Relaxed surfaces of LuVO4 (I41/amd)

Miller indices refer to the conventional cell with roughly a = 7.0 Å, c = 6.2 Å. A slab's termination, or an adsorbate's site, needn't be the most stable one. Unless it was free, the lattice is the bulk crystal's, which may come from another functional.

A (100) slab (10 Lu, 40 O and 10 V atoms), relaxed in r2SCAN with the first 16 atoms held:
60
Lattice="6.215 0 0 0 7.0155 0 0 0 31.8936" pbc="T T F"
O 2.794 1.754 13.75
O 3.421 5.262 13.75
O 0.313 1.754 14.636
O 5.901 5.262 14.636
O 4.348 0.443 15.947
Lu 2.331 1.754 15.947
V 5.438 1.754 15.947
O 4.348 3.065 15.947
O 1.867 3.95 15.947
V 0.777 5.262 15.947
Lu 3.884 5.262 15.947
O 1.867 6.573 15.947
O 0.313 1.754 17.258
O 5.901 5.262 17.258
O 2.794 1.754 18.143
O 3.421 5.262 18.143
O 0.409 1.754 7.677
O 5.806 5.262 7.677
O 4.312 0.452 8.809
O 4.312 3.056 8.809
O 1.903 3.96 8.809
O 1.903 6.563 8.809
V 5.458 1.754 8.855
V 0.757 5.262 8.855
Lu 2.299 1.754 9.007
Lu 3.916 5.262 9.007
O 0.286 1.754 10.243
O 5.929 5.262 10.243
O 2.776 1.754 11.135
O 3.439 5.262 11.135
O 4.968 0.442 12.447
Lu 0.761 1.754 12.423
V 3.882 1.754 12.444
O 4.968 3.066 12.447
O 1.247 3.949 12.447
V 2.333 5.262 12.444
Lu 5.453 5.262 12.423
O 1.247 6.574 12.447
O 4.968 0.442 19.446
V 3.882 1.754 19.45
O 4.968 3.066 19.446
O 1.247 3.949 19.446
V 2.333 5.262 19.45
O 1.247 6.574 19.446
Lu 0.761 1.754 19.471
Lu 5.453 5.262 19.471
O 2.776 1.754 20.759
O 3.439 5.262 20.759
O 0.286 1.754 21.65
O 5.929 5.262 21.65
Lu 2.299 1.754 22.887
Lu 3.916 5.262 22.887
V 5.458 1.754 23.039
V 0.757 5.262 23.039
O 4.312 0.452 23.085
O 4.312 3.056 23.085
O 1.903 3.96 23.085
O 1.903 6.563 23.085
O 0.409 1.754 24.217
O 5.806 5.262 24.217
